Relaxed point defects in ClPS2Zn4 (I-42m)

Each is one defect in a periodic cell, named by the atoms that it adds and removes. Nearby atoms may have rearranged, and its site needn't be the most stable one. Unless it was free, the lattice is the bulk crystal's, which may come from another functional.

One interstitial Cl atom (Cl7P6S12Zn24, charge +1), relaxed in r2SCAN:
49
Lattice="2.7222 -8.1667 -5.5588 2.7222 8.1667 -5.5588 8.1667 -2.7222 5.5588" pbc="T T T"
S 5.449 -2.63 -8.488
S 8.283 -0.124 -8.086
S 5.311 2.806 -8.081
Zn 4.201 -4.051 -7.216
Zn 6.637 -1.366 -6.928
Zn 4.054 1.174 -6.896
P 5.721 -5.176 -5.88
Cl 2.731 -2.805 -5.559
P 5.395 -0.072 -5.565
Cl 8.16 2.696 -5.583
Cl 8.114 -2.81 -5.531
P 10.952 -0.126 -5.518
Cl 4.28 -6.64 -5.433
Zn 11.942 -4.281 -4.152
Zn 6.699 1.156 -4.186
Zn 4.188 4.212 -4.203
Zn 4.173 -1.271 -4.088
Zn 9.645 -1.266 -4.071
Zn 6.692 -4.228 -4.006
Zn 4.053 -6.845 -3.167
S 5.523 2.75 -2.967
S 10.858 2.657 -2.863
S 5.415 -2.761 -2.772
S 10.84 -2.775 -2.763
S 2.701 0.014 -2.804
S 8.139 -0.033 -2.806
S 8.134 -5.513 -2.749
Zn 4.111 1.498 -1.686
Zn 9.372 -9.482 -1.501
Zn 1.401 -1.5 -1.54
Zn 6.935 -1.518 -1.482
Zn 9.34 1.51 -1.506
Zn 6.965 3.916 -1.545
Zn 9.356 -3.985 -1.441
Zn 7.039 -6.934 -1.284
Zn 3.976 -3.861 -1.328
Cl 10.46 5.025 -0.343
Cl 5.339 -0.013 -0.05
P 8.139 -2.737 -0.005
P 2.643 -2.624 -0.023
Cl 10.822 -0.006 0.02
P 8.021 2.613 -0.03
Zn 9.405 -6.997 1.439
Zn 6.915 -3.966 1.444
Zn 3.903 -1.473 1.421
Zn 9.355 -1.492 1.443
Zn 6.836 1.378 1.427
S 5.381 -2.724 2.69
S 8.15 -0.006 2.789

One interstitial Cl atom (Cl7P6S12Zn24, charge -1), loosely relaxed in r2SCAN:
49
Lattice="2.7222 -8.1667 -5.5588 2.7222 8.1667 -5.5588 8.1667 -2.7222 5.5588" pbc="T T T"
Cl 5.477 -0.049 -11.018
S 5.464 -2.701 -8.276
S 5.454 2.717 -8.311
S 8.081 -0.03 -8.199
Zn 4.264 1.231 -6.971
Zn 6.616 -1.217 -6.899
Zn 4.405 -4.187 -6.817
P 5.559 -5.582 -5.482
Cl 8.195 -2.757 -5.493
Cl 2.76 -2.723 -5.497
Cl 2.741 2.732 -5.547
Cl 8.161 2.705 -5.544
P 5.405 -0.002 -5.447
Zn 4.207 -6.738 -4.066
Zn 6.824 -4.363 -4.091
Zn 12.153 -4.216 -4.102
Zn 9.794 -1.261 -4.144
Zn 4.235 4.344 -4.139
Zn 4.222 -1.231 -3.954
Zn 6.642 1.182 -3.962
Zn 9.845 -6.578 -3.821
S 5.476 -2.907 -2.896
S 2.535 0.008 -2.906
S 8.314 -0.049 -2.865
S 5.384 2.834 -2.851
S 10.887 2.69 -2.771
S 10.947 -2.728 -2.735
S 8.107 5.211 -2.654
S 8.266 -5.349 -2.597
Zn 9.285 -9.301 -1.748
Zn 7.015 -1.637 -1.661
Zn 3.795 1.53 -1.662
Zn 6.969 -6.96 -1.453
Zn 1.463 -1.449 -1.465
Zn 4.007 -3.966 -1.435
Zn 9.398 1.443 -1.44
Zn 9.458 -3.848 -1.312
Cl 5.45 -0.01 -1.343
Zn 6.854 3.805 -1.338
P 8.255 -8.198 -0.053
P 2.762 -2.655 -0.054
P 8.081 -2.668 0.032
P 8.185 2.642 0.066
Zn 9.283 -1.369 1.414
Zn 9.412 -6.957 1.457
Zn 6.899 -3.99 1.468
Cl 5.611 -0.149 1.54
Zn 3.847 -1.629 1.641
S 8.406 0.064 2.978

One interstitial S atom (Cl6P6S13Zn24, charge -2), loosely relaxed in r2SCAN:
49
Lattice="2.7222 -8.1667 -5.5588 2.7222 8.1667 -5.5588 8.1667 -2.7222 5.5588" pbc="T T T"
Cl 5.462 -0.04 -10.997
S 5.439 2.729 -8.298
S 5.422 -2.692 -8.245
S 7.949 -0.075 -8.165
Zn 4.256 1.258 -6.948
Zn 4.405 -4.195 -6.789
Zn 6.537 -1.214 -6.837
Cl 2.756 -2.699 -5.454
Cl 8.164 -2.737 -5.482
Cl 8.092 2.728 -5.477
P 5.55 -5.565 -5.42
P 5.353 0.024 -5.39
Zn 9.777 -1.217 -4.16
Zn 12.138 -4.191 -4.091
Zn 4.212 4.369 -4.083
Zn 4.191 -6.758 -4.03
Zn 6.823 -4.329 -4.038
Zn 6.662 1.26 -4.008
Zn 9.805 -6.62 -3.907
Zn 4.181 -1.239 -3.921
S 8.285 -0.022 -2.865
S 5.45 -2.876 -2.83
S 2.529 -0.002 -2.832
S 10.869 2.709 -2.802
S 5.336 2.824 -2.822
S 10.954 -2.672 -2.735
S 8.052 5.177 -2.682
S 8.349 -5.2 -2.591
Zn 9.164 -9.217 -1.881
Zn 7.212 -7.169 -1.855
Zn 7.001 -1.59 -1.626
Zn 3.788 1.522 -1.597
Zn 9.394 1.481 -1.462
Zn 3.982 -3.99 -1.385
Zn 1.391 -1.458 -1.43
Zn 6.858 3.779 -1.353
Zn 9.464 -3.731 -1.279
Cl 5.477 0.038 -1.191
P 8.242 -8.172 -0.06
P 2.708 -2.667 -0.043
Cl 10.883 0.028 0
P 8.073 -2.605 0.087
P 8.201 2.661 0.067
Zn 6.845 -3.986 1.436
Zn 9.4 -6.956 1.451
Zn 9.298 -1.343 1.487
Zn 3.857 -1.556 1.554
S 5.464 -0.003 1.752
S 8.424 0.099 3.003

One interstitial S atom (Cl6P6S13Zn24, charge -1, atomic moments summing to 0.7 μB), relaxed in r2SCAN:
49
Lattice="2.7222 -8.1667 -5.5588 2.7222 8.1667 -5.5588 8.1667 -2.7222 5.5588" pbc="T T T"
Cl 5.461 -0.031 -10.987
S 5.429 -2.706 -8.254
S 5.441 2.725 -8.304
S 7.99 -0.079 -8.174
Zn 4.252 1.254 -6.953
Zn 4.376 -4.182 -6.788
Zn 6.558 -1.246 -6.834
Cl 2.75 -2.694 -5.464
Cl 8.168 -2.744 -5.472
Cl 8.099 2.738 -5.47
P 5.543 -5.571 -5.442
P 5.376 0.026 -5.408
Zn 12.149 -4.19 -4.085
Zn 9.769 -1.25 -4.133
Zn 4.213 4.354 -4.106
Zn 4.19 -6.752 -4.04
Zn 6.789 -4.324 -4.041
Zn 6.668 1.262 -4.008
Zn 9.804 -6.59 -3.932
Zn 4.188 -1.224 -3.934
S 8.288 -0.027 -2.867
S 5.441 -2.867 -2.835
S 2.54 0.011 -2.841
S 10.869 2.719 -2.8
S 5.36 2.841 -2.826
S 10.94 -2.698 -2.719
S 8.082 5.232 -2.671
S 8.299 -5.249 -2.586
Zn 9.179 -9.202 -1.828
Zn 7.193 -7.173 -1.775
Zn 6.992 -1.591 -1.646
Zn 3.81 1.525 -1.614
Zn 9.396 1.47 -1.467
Zn 3.988 -3.996 -1.389
Zn 1.388 -1.433 -1.437
Zn 9.449 -3.768 -1.273
Zn 6.848 3.818 -1.345
Cl 5.503 0.063 -1.165
P 2.698 -2.672 -0.067
P 8.244 -8.18 -0.009
Cl 10.881 0.025 0.001
P 8.212 2.685 0.046
P 8.051 -2.611 0.073
Zn 6.849 -3.991 1.435
Zn 9.417 -6.931 1.466
Zn 3.843 -1.597 1.538
Zn 9.314 -1.366 1.453
S 5.449 -0.001 1.778
S 8.387 0.09 2.976

One interstitial P atom (Cl6P7S12Zn24, charge +1), relaxed in r2SCAN:
49
Lattice="2.7222 -8.1667 -5.5588 2.7222 8.1667 -5.5588 8.1667 -2.7222 5.5588" pbc="T T T"
P 5.984 -0.625 -10.322
S 5.43 2.717 -8.269
S 8.291 0.038 -8.062
S 5.355 -2.856 -8.048
Zn 4.173 1.199 -6.97
Zn 4.089 -4.373 -6.852
Zn 6.722 -1.294 -6.933
P 5.494 0.024 -5.575
Cl 2.71 -2.72 -5.49
Cl 8.174 -2.744 -5.483
P 10.934 -0.082 -5.541
Cl 2.732 2.768 -5.526
P 5.398 -5.537 -5.43
P 4.792 6.039 -5.296
Zn 4.248 -1.222 -4.196
Zn 6.682 -4.201 -4.123
Zn 9.656 -1.251 -4.073
Zn 4.262 -6.846 -3.966
Zn 12.171 -4.306 -3.991
Zn 6.589 1.203 -4.004
Zn 4.055 4.256 -3.99
S 2.828 0.048 -2.885
S 8.167 -5.401 -2.767
S 10.893 -2.732 -2.752
S 5.463 -2.648 -2.76
S 8.162 0.018 -2.765
S 5.413 2.797 -2.784
Zn 1.637 -1.657 -1.953
Zn 9.128 -9.238 -1.774
Zn 4.331 -4.283 -1.759
Zn 9.378 -3.903 -1.463
Zn 9.401 1.516 -1.454
Zn 6.956 4.015 -1.492
Zn 6.971 -1.439 -1.394
Zn 3.926 1.548 -1.427
Zn 7.078 -6.851 -1.331
Cl 5.374 -5.355 0.015
P 8.187 -2.698 0.027
Cl 5.414 0.019 -0.007
P 8.2 2.809 -0.034
Zn 9.502 -7.009 1.363
Zn 6.939 -3.928 1.444
Zn 3.861 -1.285 1.437
Zn 6.943 1.614 1.4
Zn 9.401 -1.433 1.457
S 8.147 -5.574 2.608
S 5.283 -2.704 2.564
S 8.112 0.091 2.694
Cl 8.1 -2.692 4.431

One interstitial P atom (Cl6P7S12Zn24, charge +3), loosely relaxed in r2SCAN:
49
Lattice="2.7222 -8.1667 -5.5588 2.7222 8.1667 -5.5588 8.1667 -2.7222 5.5588" pbc="T T T"
S 7.647 -0.317 -8.618
S 5.99 -3.181 -8.015
Zn 4.305 1.191 -7.061
Zn 4.033 -4.285 -6.9
Zn 6.785 -1.48 -6.555
Cl 2.732 -2.681 -5.569
Cl 2.772 2.648 -5.572
P 5.481 -5.361 -5.526
P 5.464 -0.011 -5.538
Cl 8.319 -2.78 -5.373
P 5.05 5.551 -5.44
Zn 12.216 -3.871 -4.47
Zn 4.083 -6.53 -4.2
Zn 4.432 3.62 -4.237
Zn 9.742 -1.217 -4.063
Zn 4.151 -1.135 -4.08
Zn 6.584 -4.086 -4.018
Zn 6.768 1.015 -4.023
P 3.608 6.412 -3.966
S 2.62 -5.358 -2.804
S 8.166 -5.28 -2.801
S 11.038 -2.719 -2.848
S 2.711 0.096 -2.753
S 5.365 -2.581 -2.678
S 8.27 -0.071 -2.72
S 5.644 2.526 -2.712
Zn 9.257 -9.169 -1.688
Zn 1.377 -1.392 -1.652
Zn 4.02 -4.052 -1.617
Zn 9.497 -3.836 -1.498
Zn 9.409 1.509 -1.482
Zn 7.055 3.956 -1.529
Zn 6.97 -1.458 -1.38
Zn 3.977 1.519 -1.39
Zn 7.19 -6.389 -1.112
P 8.073 -8.127 -0.068
Cl 5.313 -5.303 -0.041
P 8.228 -2.705 0.003
P 8.266 2.784 -0.028
Cl 5.404 0.029 0.075
Zn 4.004 -1.502 1.287
Zn 9.337 -6.863 1.353
Zn 6.951 -3.844 1.464
Zn 9.374 -1.425 1.471
Zn 6.96 1.695 1.452
S 8.107 -5.426 2.708
S 5.374 -2.648 2.687
S 8.14 0.146 2.679
Cl 8.131 -2.351 5.146

One interstitial P atom (Cl6P7S12Zn24, charge -1), loosely relaxed in r2SCAN:
49
Lattice="2.7222 -8.1667 -5.5588 2.7222 8.1667 -5.5588 8.1667 -2.7222 5.5588" pbc="T T T"
S 5.444 -2.755 -8.315
Zn 6.715 -1.211 -7.1
Zn 4.263 1.222 -7.068
Zn 4.279 -4.255 -6.983
P 5.53 0.018 -5.633
P 5.55 -5.441 -5.542
Cl 2.752 -2.718 -5.54
Cl 8.194 -2.69 -5.532
Cl 8.191 2.745 -5.499
Zn 4.33 -1.251 -4.211
Zn 4.191 4.258 -4.191
Zn 4.22 -6.724 -4.116
Zn 6.721 -4.189 -4.085
Zn 9.698 -1.258 -4.098
Zn 6.695 1.252 -4.123
Zn 11.7 -4.623 -3.776
S 2.909 0.082 -2.974
S 5.488 2.81 -2.862
S 5.515 -8.149 -2.767
S 2.763 -5.419 -2.78
S 5.474 -2.708 -2.79
S 8.182 0.005 -2.795
S 8.123 -5.437 -2.694
S 10.822 -2.766 -2.681
Zn 4.001 1.583 -1.556
Zn 3.962 -3.938 -1.46
Zn 6.96 -1.482 -1.455
Zn 6.976 4.016 -1.474
Zn 9.678 -9.227 -1.373
Zn 6.925 -6.952 -1.367
Zn 1.682 -1.206 -1.447
Zn 9.368 1.548 -1.44
Zn 9.346 -3.962 -1.333
P 0.54 0.509 -0.387
Cl 10.896 0.025 -0.059
P 8.21 -8.168 0.03
P 2.735 -2.688 -0.048
Cl 5.335 -0.101 -0.048
P 7.87 2.528 -0.011
Cl 9.953 4.514 -0.047
P 8.12 -2.698 0.073
Zn 6.647 1.379 1.438
Zn 9.347 -6.926 1.537
Zn 3.948 -1.564 1.493
Zn 9.415 -1.442 1.45
Zn 6.957 -3.901 1.609
S 8.217 0.176 2.654
S 8.226 -5.399 2.859
S 5.483 -2.607 2.861

One interstitial P atom (Cl6P7S12Zn24, charge -3), loosely relaxed in r2SCAN:
49
Lattice="2.7222 -8.1667 -5.5588 2.7222 8.1667 -5.5588 8.1667 -2.7222 5.5588" pbc="T T T"
Cl 5.432 0.042 -11.078
S 5.665 -2.419 -8.286
Zn 4.497 -4.531 -7.773
Zn 4.418 1.1 -7.152
Zn 6.736 -0.992 -6.939
P 5.419 -5.329 -5.785
Cl 8.11 -2.595 -5.492
Cl 8.115 2.731 -5.502
P 5.455 0.094 -5.439
P 10.757 0.056 -5.341
P 2.276 3.106 -4.415
Zn 4.374 -6.654 -4.3
Zn 6.636 -4.179 -4.245
Zn 4.238 4.142 -4.221
Zn 4.144 -1.256 -4.143
Zn 12.163 -4.308 -4.008
Zn 6.685 1.289 -3.971
Zn 9.605 -6.665 -3.937
Zn 9.725 -1.064 -3.65
S 2.966 -5.496 -2.944
S 5.536 -8.068 -2.808
S 5.43 -2.732 -2.84
S 8.026 -5.397 -2.744
S 10.885 -2.878 -2.695
S 2.702 -0.093 -2.737
S 5.504 2.794 -2.718
S 10.739 2.911 -2.673
S 8.011 5.47 -2.68
S 8.032 0.095 -2.555
Cl 11.137 0.105 -1.726
Zn 3.914 1.533 -1.605
Zn 3.971 -3.986 -1.507
Zn 6.932 -6.899 -1.354
Zn 9.345 -4.018 -1.364
Zn 1.463 -1.528 -1.42
Zn 6.836 -1.501 -1.441
Zn 9.135 -9.362 -1.282
Zn 6.789 4.05 -1.321
Zn 9.323 1.319 -0.719
P 8.049 -2.754 -0.006
P 2.782 -2.744 -0.03
Cl 5.381 0.015 0
Cl 10.8 -5.394 0.129
P 7.964 2.87 0.159
Zn 9.433 -1.577 1.355
Zn 3.94 -1.473 1.435
Zn 6.896 -3.802 1.6
Zn 9.31 -6.861 1.662
S 7.798 -0.152 2.878

One interstitial P atom (Cl6P7S12Zn24, charge +2, atomic moments summing to 0.6 μB), relaxed in r2SCAN:
49
Lattice="2.7222 -8.1667 -5.5588 2.7222 8.1667 -5.5588 8.1667 -2.7222 5.5588" pbc="T T T"
S 5.397 2.721 -8.289
S 8.253 0.025 -8.076
S 5.379 -2.839 -8.046
Zn 4.174 1.202 -6.954
Zn 4.061 -4.361 -6.874
Zn 6.722 -1.3 -6.876
P 10.896 -0.089 -5.564
P 5.492 0.038 -5.555
P 5.37 -5.571 -5.475
Cl 8.148 -2.774 -5.466
Cl 2.709 -2.73 -5.516
Cl 2.761 2.788 -5.522
P 4.831 6.002 -5.332
P 3.332 7.474 -4.774
Zn 4.242 -1.229 -4.196
Zn 6.639 -4.232 -4.115
Zn 9.63 -1.249 -4.074
Zn 6.606 1.21 -3.995
Zn 4.079 4.228 -3.972
Zn 4.261 -6.786 -3.905
Zn 12.136 -4.296 -3.896
S 2.819 0.048 -2.898
S 8.156 -5.404 -2.78
S 5.453 -2.655 -2.768
S 8.167 0.029 -2.753
S 5.432 2.792 -2.757
S 10.888 -2.711 -2.744
Zn 1.636 -1.66 -1.988
Zn 9.122 -9.223 -1.793
Zn 4.307 -4.278 -1.765
Zn 9.373 -3.909 -1.468
Zn 6.964 4.025 -1.469
Zn 6.972 -1.443 -1.407
Zn 3.942 1.507 -1.442
Zn 9.423 1.509 -1.447
Zn 7.047 -6.831 -1.341
Cl 5.38 -5.352 -0.014
P 8.185 -2.697 0.013
Cl 5.43 0.035 0
P 8.261 2.844 -0.026
Zn 9.463 -6.989 1.334
Zn 6.937 -3.919 1.427
Zn 9.414 -1.435 1.425
Zn 3.888 -1.283 1.437
Zn 6.973 1.642 1.415
S 8.134 -5.565 2.603
S 5.29 -2.708 2.574
S 8.117 0.077 2.677
Cl 8.125 -2.682 4.487

One interstitial P atom (Cl6P7S12Zn24, charge -2, atomic moments summing to 0.6 μB), loosely relaxed in r2SCAN:
49
Lattice="2.7222 -8.1667 -5.5588 2.7222 8.1667 -5.5588 8.1667 -2.7222 5.5588" pbc="T T T"
Cl 5.422 0.026 -11.071
S 5.544 -2.47 -8.244
Zn 4.507 -4.529 -7.618
Zn 4.445 1.058 -7.216
Zn 6.755 -1.078 -6.895
P 5.492 -5.396 -5.736
Cl 8.12 -2.631 -5.498
P 5.448 0.079 -5.466
Cl 8.131 2.745 -5.522
P 10.782 0.056 -5.36
P 2.224 3.146 -4.491
Zn 4.379 -6.686 -4.273
Zn 6.629 -4.174 -4.19
Zn 4.114 -1.229 -4.156
Zn 12.126 -4.27 -4.058
Zn 4.173 4.247 -4.129
Zn 6.685 1.318 -4.041
Zn 9.554 -6.62 -3.949
Zn 9.728 -1.078 -3.705
S 2.959 -5.501 -2.949
S 5.505 -8.121 -2.788
S 5.405 -2.703 -2.837
S 5.498 2.81 -2.755
S 8.025 -5.389 -2.705
S 10.869 -2.869 -2.728
S 2.685 -0.057 -2.734
S 10.753 2.883 -2.7
S 8.084 5.497 -2.691
S 8.029 0.08 -2.624
Cl 11.175 0.092 -1.628
Zn 3.995 1.485 -1.569
Zn 3.958 -3.985 -1.505
Zn 6.837 -1.498 -1.456
Zn 6.909 -6.917 -1.352
Zn 1.476 -1.548 -1.448
Zn 6.841 4.045 -1.373
Zn 9.216 -9.376 -1.253
Zn 9.367 -3.996 -1.335
Zn 9.247 1.297 -0.902
P 2.756 -2.753 -0.014
P 8.079 -2.697 0.002
Cl 5.401 0.008 0.022
Cl 10.803 -5.395 0.116
P 7.973 2.835 0.126
Zn 3.941 -1.496 1.452
Zn 9.309 -1.508 1.499
Zn 9.328 -6.861 1.641
Zn 6.935 -3.815 1.569
S 7.864 -0.047 2.911

One interstitial Zn atom (Cl6P6S12Zn25, charge +2), relaxed in r2SCAN:
49
Lattice="2.7222 -8.1667 -5.5588 2.7222 8.1667 -5.5588 8.1667 -2.7222 5.5588" pbc="T T T"
S 5.42 -2.679 -8.345
S 8.141 0.041 -8.306
S 5.441 2.728 -8.321
Zn 6.649 -1.195 -7.01
Zn 4.233 1.239 -7.007
Zn 4.258 -4.061 -6.924
P 5.41 -5.448 -5.573
Cl 8.146 -2.707 -5.555
P 5.422 5.431 -5.574
Cl 2.738 -8.154 -5.531
P 5.431 0.009 -5.545
Cl 8.159 2.719 -5.527
Zn 6.653 -4.201 -4.15
Zn 4.203 -6.646 -4.082
Zn 12.113 -4.142 -4.084
Zn 4.233 -1.225 -4.092
Zn 9.66 -1.204 -4.101
Zn 6.652 1.221 -4.086
Zn 4.175 4.247 -4.109
Zn 9.702 -6.472 -4.013
S 8.12 -5.383 -2.75
S 5.425 -2.751 -2.796
S 10.873 -2.675 -2.755
S 2.724 -0.024 -2.773
S 8.167 0.015 -2.776
S 10.908 2.693 -2.752
S 5.427 2.758 -2.804
Zn 6.996 -1.579 -1.63
Zn 3.852 1.601 -1.577
Zn 6.939 -6.935 -1.461
Zn 3.943 -3.958 -1.452
Zn 9.447 -3.969 -1.499
Zn 1.475 -1.479 -1.438
Zn 9.378 1.499 -1.449
Zn 9.436 -9.431 -1.296
Zn 6.784 3.904 -1.339
P 8.153 -8.138 0.01
Cl 10.84 -5.399 -0.023
P 8.156 -2.747 0.016
Cl 10.862 0.012 0.02
P 8.201 2.78 0
Cl 5.418 0.033 0.06
Zn 6.802 -1.366 1.316
Zn 6.935 -4.163 1.42
Zn 9.586 -1.508 1.382
Zn 9.396 -6.97 1.485
Zn 3.762 -1.524 1.539
S 8.15 -0.026 2.746
S 5.47 -2.699 2.765

One interstitial Zn atom (Cl6P6S12Zn25, charge +1, atomic moments summing to 0.6 μB), relaxed in r2SCAN:
49
Lattice="2.7222 -8.1667 -5.5588 2.7222 8.1667 -5.5588 8.1667 -2.7222 5.5588" pbc="T T T"
Cl 5.455 -0.035 -11.038
S 5.426 -2.675 -8.324
S 8.183 0.013 -8.306
S 5.464 2.723 -8.314
Zn 6.671 -1.198 -7.008
Zn 4.24 1.239 -6.995
Zn 4.257 -4.1 -6.926
P 5.433 -5.47 -5.582
Cl 8.166 -2.727 -5.535
P 5.452 0.01 -5.539
Cl 2.722 2.741 -5.54
Cl 8.185 2.728 -5.525
Zn 6.69 -4.244 -4.159
Zn 4.234 -6.67 -4.084
Zn 12.062 -4.196 -4.052
Zn 4.21 -1.226 -4.113
Zn 9.667 -1.219 -4.101
Zn 6.666 1.257 -4.093
Zn 4.225 4.334 -4.111
Zn 9.686 -6.614 -3.921
S 5.423 -2.778 -2.86
S 2.656 -0.013 -2.857
S 5.406 2.794 -2.851
S 8.196 0.03 -2.813
S 8.136 -5.4 -2.714
S 10.862 -2.685 -2.726
S 10.927 2.693 -2.718
S 8.192 5.294 -2.618
Zn 6.884 -1.477 -1.65
Zn 3.838 1.575 -1.635
Zn 3.958 -3.934 -1.454
Zn 6.954 -6.955 -1.434
Zn 9.365 -3.893 -1.439
Zn 1.529 -1.47 -1.43
Zn 9.38 1.484 -1.422
Zn 9.441 -9.494 -1.293
Zn 6.813 3.817 -1.334
Cl 5.423 0.156 -0.582
P 8.185 -8.166 0.019
Cl 10.82 -5.38 -0.022
P 2.803 -2.653 0.018
P 8.022 -2.651 0.026
P 8.153 2.668 0.077
Zn 6.562 -1.187 1.296
Zn 9.469 -1.46 1.374
Zn 9.402 -6.97 1.498
Zn 6.934 -4.1 1.493
Zn 3.98 -1.505 1.586
S 8.217 -0.047 2.869

Cl in place of one Zn atom (Cl7P6S12Zn23, charge +1), relaxed in r2SCAN:
48
Lattice="2.7222 -8.1667 -5.5588 2.7222 8.1667 -5.5588 8.1667 -2.7222 5.5588" pbc="T T T"
S 5.446 -2.688 -8.357
S 8.345 -0.154 -8.137
S 5.263 2.888 -8.126
Zn 4.159 -4.144 -7.122
Zn 6.681 -1.221 -6.993
Zn 4.181 1.232 -6.962
P 5.684 -5.216 -5.724
Cl 2.742 -2.774 -5.559
Cl 8.233 -2.7 -5.496
P 5.424 -0.023 -5.529
P 10.944 -0.041 -5.522
Cl 8.157 2.704 -5.544
P 5.406 5.491 -5.543
Cl 4.565 -6.304 -4.419
Zn 12.072 -4.212 -4.126
Zn 4.199 -1.255 -4.08
Zn 9.685 -1.209 -4.052
Zn 6.67 1.198 -4.09
Zn 4.195 4.216 -4.119
Zn 6.815 -4.101 -4.041
S 5.443 -2.729 -2.753
S 10.898 -2.721 -2.756
S 2.687 -0.032 -2.758
S 8.156 -0.006 -2.759
S 5.442 2.728 -2.793
S 10.815 2.721 -2.765
S 8.157 5.386 -2.767
S 8.174 -5.458 -2.733
Zn 4.002 1.406 -1.549
Zn 9.4 -9.491 -1.434
Zn 6.967 -6.93 -1.395
Zn 3.955 -3.922 -1.411
Zn 9.42 -3.944 -1.438
Zn 1.39 -1.486 -1.435
Zn 6.937 -1.492 -1.44
Zn 9.358 1.479 -1.433
Zn 6.947 3.911 -1.449
Cl 10.698 5.263 -0.151
P 8.165 -2.729 0.01
Cl 5.378 -0.009 -0.003
P 8.105 2.661 0.047
Cl 10.841 -0.002 0.076
Zn 6.924 -3.958 1.448
Zn 9.334 -6.925 1.524
Zn 3.936 -1.562 1.522
Zn 9.384 -1.503 1.474
Zn 6.888 1.431 1.485
S 8.146 -0.033 2.817

Cl in place of one Zn atom (Cl7P6S12Zn23, charge -1), relaxed in r2SCAN:
48
Lattice="2.7222 -8.1667 -5.5588 2.7222 8.1667 -5.5588 8.1667 -2.7222 5.5588" pbc="T T T"
S 5.479 -2.564 -8.474
S 5.292 2.757 -8.042
Zn 4.286 -4.037 -7.213
Zn 6.697 -1.102 -7.077
Zn 4.179 1.184 -6.915
P 5.736 -5.183 -5.861
Cl 2.781 -2.776 -5.579
Cl 8.224 -2.713 -5.497
P 5.428 -0.077 -5.506
P 10.961 -0.01 -5.488
Cl 8.183 2.704 -5.487
Cl 4.217 -6.142 -4.906
Zn 12.022 -4.187 -4.165
Zn 4.226 4.251 -4.159
Zn 6.787 -4.188 -4.08
Zn 4.219 -1.322 -4.065
Zn 9.693 -1.245 -4.08
Zn 6.708 1.193 -4.139
S 5.495 2.745 -2.865
S 5.447 -2.814 -2.752
S 2.716 -0.042 -2.765
S 8.162 -0.035 -2.762
S 10.862 2.708 -2.765
S 8.161 5.449 -2.767
S 5.504 -8.125 -2.7
S 8.168 -5.487 -2.731
S 10.864 -2.752 -2.728
Zn 4.066 1.421 -1.582
Zn 9.368 1.496 -1.451
Zn 6.955 3.937 -1.471
Zn 9.423 -9.441 -1.387
Zn 6.966 -7.028 -1.393
Zn 3.913 -3.975 -1.372
Zn 9.404 -3.999 -1.4
Zn 1.446 -1.511 -1.411
Zn 6.93 -1.539 -1.447
Cl 10.636 5.176 -0.229
Cl 5.434 -0.023 -0.05
P 8.163 -2.749 0.031
P 2.765 -2.644 0.034
P 8.081 2.653 0.013
Cl 10.82 0.016 0.137
Zn 6.92 -3.966 1.49
Zn 9.387 -1.51 1.487
Zn 6.895 1.427 1.484
Zn 9.39 -7.058 1.646
Zn 3.855 -1.484 1.621
S 8.191 -0.002 2.828

Cl in place of one Zn atom (Cl7P6S12Zn23, charge -3), loosely relaxed in r2SCAN:
48
Lattice="2.7222 -8.1667 -5.5588 2.7222 8.1667 -5.5588 8.1667 -2.7222 5.5588" pbc="T T T"
Cl 5.553 0.077 -9.412
S 5.439 -2.867 -8.167
Zn 6.707 -1.051 -7.262
Zn 4.513 1.167 -7.327
Zn 4.366 -4.451 -6.885
P 5.546 0.037 -5.629
Cl 2.734 -2.672 -5.487
Cl 2.691 2.802 -5.459
Cl 8.207 2.773 -5.454
Cl 8.191 -2.766 -5.442
P 11.013 -0.077 -5.447
P 5.256 -5.791 -5.337
Zn 4.33 -1.204 -4.196
Zn 6.524 -4.39 -4.108
Zn 9.659 -1.279 -4.063
Zn 6.706 1.264 -4.118
Zn 4.193 4.266 -4.08
Zn 12.118 -4.218 -3.925
S 2.88 0.029 -2.888
S 8.028 5.497 -2.857
S 5.512 -2.668 -2.775
S 5.478 2.759 -2.769
S 8.185 -5.397 -2.699
S 2.875 -5.201 -2.65
S 8.192 0.044 -2.738
S 5.701 -8.056 -2.631
S 10.762 -2.714 -2.605
Zn 9.302 -9.301 -1.61
Zn 1.6 -1.536 -1.644
Zn 3.964 -3.744 -1.358
Zn 6.975 -1.462 -1.415
Zn 9.456 1.531 -1.395
Zn 3.892 1.635 -1.411
Zn 6.909 4.064 -1.413
Zn 7.119 -6.965 -1.313
Zn 9.341 -3.937 -1.298
Cl 5.546 0.059 0.003
P 8.243 2.867 -0.007
P 8.127 -2.678 0.119
P 2.671 -2.573 0.061
Zn 9.536 -7.025 1.536
Zn 9.399 -1.446 1.541
Zn 3.885 -1.3 1.463
Zn 6.992 1.687 1.464
Zn 6.927 -3.914 1.597
S 8.185 -5.535 2.705
S 8.148 0.158 2.731
Cl 8.179 -2.7 4.367
